Relaxed structures: In0.4375Ga0.5625As/Al0.5625Ga0.4375As on In0.25Al0.75As(001)

Each layer is strained to the substrate's lattice, and an alloy is one quasirandom cell.

Bulk Al0.5625Ga0.4375As, strained in its (001) plane (9 Al, 16 As and 7 Ga atoms), relaxed in r2SCAN+rVV10:
32
Lattice="8.1614 0 0 0 8.1614 0 0 0 11.1047" pbc="T T T"
Al 0 -0.001 0.695
Al 4.081 -0.001 0.697
Al 0 4.082 0.691
Ga 4.082 4.082 0.696
As 2.04 0 2.081
As 6.122 0 2.08
As 2.039 4.081 2.08
As 6.123 4.081 2.079
Al 2.042 2.043 3.47
Ga 6.12 2.043 3.471
Ga 2.042 6.118 3.47
Ga 6.119 6.118 3.471
As 0 2.04 4.858
As 4.081 2.039 4.86
As 0 6.122 4.859
As 4.081 6.123 4.861
Al 4.082 0 6.248
Al 8.161 0 6.248
Ga 4.082 4.082 6.244
Ga 8.16 4.082 6.244
As 2.041 0 7.634
As 6.12 0 7.633
As 2.04 4.081 7.637
As 6.121 4.08 7.636
Al 2.04 2.04 9.022
Al 6.122 2.039 9.025
Al 2.039 6.121 9.02
Ga 6.121 6.12 9.022
As 0.001 2.041 10.412
As 4.08 2.04 10.409
As 0 6.121 10.412
As 4.08 6.122 10.41

A superlattice of the two layers (13 Al, 48 As, 25 Ga and 10 In atoms), relaxed in r2SCAN:
96
Lattice="8.1614 0 0 0 8.1614 0 0 0 34.3858" pbc="T T T"
Ga 4.1 4.096 0.775
In 8.138 4.095 0.8
Ga 4.101 8.146 0.814
In 8.139 8.148 0.804
As 2.149 4.163 2.231
As 6.028 0.006 2.345
As 6.007 4.08 2.309
As 2.131 8.078 2.268
Ga 6.061 2.061 3.73
Ga 2.095 6.103 3.707
Ga 6.072 6.106 3.711
In 2.087 2.056 3.759
As 0 6.038 5.036
As 8.043 2.134 5.159
As 4.086 6.12 5.169
As 4.191 2.038 5.295
Ga 4.11 4.117 6.606
Ga 8.118 4.125 6.586
Ga 4.122 8.122 6.614
In 8.125 8.128 6.612
As 2.043 4.085 7.928
As 2.152 0.003 8.026
As 6.102 4.186 8.048
As 6.011 8.058 8.146
In 2.116 2.072 9.594
In 6.063 2.067 9.599
In 2.103 6.096 9.59
Ga 6.062 6.096 9.589
As 8.056 6.116 10.967
As 0.009 2.042 11.092
As 4.191 6.094 11.192
As 4.09 2.057 11.318
In 8.121 4.121 12.624
Ga 4.123 8.119 12.639
In 8.121 8.117 12.616
Ga 4.123 4.115 12.674
As 2.124 4.196 14.074
As 2.131 8.04 14.058
As 6.039 4.082 14.202
As 6.031 8.157 14.187
In 2.068 2.035 15.526
Ga 6.079 2.037 15.587
Ga 2.079 6.121 15.569
Ga 6.087 6.121 15.586
As 0.004 6.125 16.944
As 8.075 2.035 17.016
As 4.08 6.123 17.017
As 4.154 2.035 17.087
Ga 4.092 4.096 18.42
Al 8.147 4.096 18.363
Al 4.092 8.143 18.428
Al 8.147 8.144 18.375
As 2.027 0.001 19.771
As 2.024 4.079 19.768
As 6.134 4.098 19.795
As 6.132 8.14 19.799
Al 2.036 2.043 21.166
Ga 6.126 2.043 21.172
Ga 2.034 6.116 21.168
Ga 6.126 6.115 21.204
As 0.003 2.039 22.566
As 4.078 2.038 22.558
As 0.007 6.122 22.58
As 4.073 6.123 22.572
Al 0.002 0.003 23.962
Al 4.08 0.003 23.961
Ga 0.002 4.08 23.955
Ga 4.079 4.08 23.954
As 2.039 0.002 25.35
As 6.124 0.002 25.345
As 6.124 4.078 25.348
As 2.038 4.079 25.353
Al 2.035 2.041 26.737
Al 6.129 2.04 26.741
Al 2.034 6.12 26.734
Ga 6.126 6.118 26.738
As 0.004 2.043 28.141
As 4.08 2.041 28.106
As 0.003 6.12 28.147
As 4.078 6.122 28.113
Al 0.004 0.003 29.537
Al 4.08 0.003 29.496
Al 0.004 4.08 29.54
Ga 4.081 4.08 29.498
As 2.066 0.004 30.906
As 6.099 0.01 30.891
As 2.066 4.077 30.916
As 6.099 4.073 30.901
Al 2.079 2.036 32.312
Ga 6.079 2.038 32.31
Ga 2.084 6.124 32.302
Ga 6.085 6.127 32.269
As 0 2.04 33.605
As 8.148 6.122 33.577
As 4.106 6.131 33.748
As 4.08 2.032 33.78
